Relaxed surfaces of MgN2Ti2C (P-3m1)

Miller indices refer to the conventional cell with roughly a = 3.0 Å, c = 7.4 Å. A slab's termination, or an adsorbate's site, needn't be the most stable one. Unless it was free, the lattice is the bulk crystal's, which may come from another functional.

A (01-12) slab (5 C, 5 Mg, 10 N and 10 Ti atoms), relaxed in r2SCAN:
30
Lattice="3.0271 0 0 0 9.1503 0 0 0 23.4005" pbc="T T F"
Mg 0 0.033 7.388
N 1.514 1.636 7.366
C 1.514 4.586 7.41
Ti 0 2.973 7.531
Ti 0 6.082 7.491
N 1.514 7.545 7.471
N 0 3.08 9.494
C 0 6.07 9.528
Ti 1.514 7.663 9.504
Mg 1.514 1.485 9.565
Ti 1.514 4.54 9.586
N 0 9.051 9.619
N 1.514 4.606 11.631
Mg 0 3.004 11.7
Ti 0 6.052 11.706
C 1.514 7.579 11.7
Ti 0 9.107 11.695
N 1.514 1.403 11.77
Ti 1.514 1.468 13.814
Mg 1.514 4.523 13.835
N 0 6.108 13.781
N 0 2.928 13.906
Ti 1.514 7.496 13.896
C 0 9.089 13.873
Ti 0 3.035 15.869
N 1.514 7.614 15.929
Ti 0 9.077 15.91
C 1.514 1.422 15.99
N 1.514 4.373 16.035
Mg 0 5.975 16.013
